Relaxed crystal structures

Ni32Si32F (Cm), no spin, relaxed in r2SCAN:
{"group": "Im", "cell": {"a": 10.307, "b": 13.431, "c": 11.231, "beta": 90.04}, "sites": [["F", "2a", 0.1883, 0, 0.2871], ["Ni", "2a", -0.0008, 0, 0.0928], ["Ni", "2a", 0.5069, 0, 0.0931], ["Ni", "2a", 0.0035, 0, 0.5936], ["Ni", "2a", 0.5074, 0, 0.5981], ["Ni", "2a", 0.2678, 0, 0.1228], ["Ni", "2a", 0.7535, 0, 0.1544], ["Ni", "2a", 0.2537, 0, 0.6565], ["Ni", "2a", 0.754, 0, 0.6572], ["Si", "2a", 0.0266, 0, 0.2967], ["Si", "2a", 0.591, 0, 0.2901], ["Si", "2a", 0.0898, 0, 0.7897], ["Si", "2a", 0.5919, 0, 0.7939], ["Si", "2a", 0.3457, 0, 0.4655], ["Si", "2a", 0.8348, 0, 0.4633], ["Si", "2a", 0.3474, 0, 0.9439], ["Si", "2a", 0.8373, 0, 0.9567], ["Ni", "4b", 0.4987, 0.1233, 0.4057], ["Ni", "4b", 0.9896, 0.131, 0.4098], ["Ni", "4b", 0.4983, 0.1266, 0.9039], ["Ni", "4b", 0.9961, 0.1237, 0.9033], ["Ni", "4b", 0.257, 0.1415, 0.356], ["Ni", "4b", 0.7453, 0.1252, 0.3461], ["Ni", "4b", 0.2458, 0.1261, 0.8404], ["Ni", "4b", 0.7474, 0.1263, 0.8449], ["Si", "4b", 0.4125, 0.126, 0.2075], ["Si", "4b", 0.9058, 0.1315, 0.2056], ["Si", "4b", 0.4119, 0.1249, 0.7086], ["Si", "4b", 0.9095, 0.1255, 0.7073], ["Si", "4b", 0.1596, 0.1248, 0.0363], ["Si", "4b", 0.6595, 0.1259, 0.0422], ["Si", "4b", 0.1596, 0.1252, 0.5413], ["Si", "4b", 0.6617, 0.126, 0.5432], ["Ni", "4b", 0.0069, 0.2506, 0.0952], ["Ni", "4b", 0.503, 0.2501, 0.0946], ["Ni", "4b", 0.2538, 0.2465, 0.1551], ["Ni", "4b", 0.7528, 0.2512, 0.1564], ["Si", "4b", 0.091, 0.2487, 0.2918], ["Si", "4b", 0.5883, 0.2494, 0.2909], ["Si", "4b", 0.3443, 0.2559, 0.4647], ["Si", "4b", 0.8365, 0.2526, 0.4595]]}

Si3N4 (P63/m), no spin, relaxed in r2SCAN:
{"group": "P6_3/m", "cell": {"a": 7.605, "c": 2.906}, "sites": [["Si", "6h", 0.1754, 0.7694, 0.25], ["N", "6h", 0.3303, 0.0313, 0.25], ["N", "2c", "1/3", "2/3", 0.25]]}

NiSi (Pnma), relaxed in revTPSS:
{"group": "Pnma", "cell": {"a": 5.069, "b": 3.378, "c": 5.456}, "sites": [["Ni", "4c", 0.0113, 0.25, 0.1846], ["Si", "4c", 0.1758, 0.25, 0.5897]]}
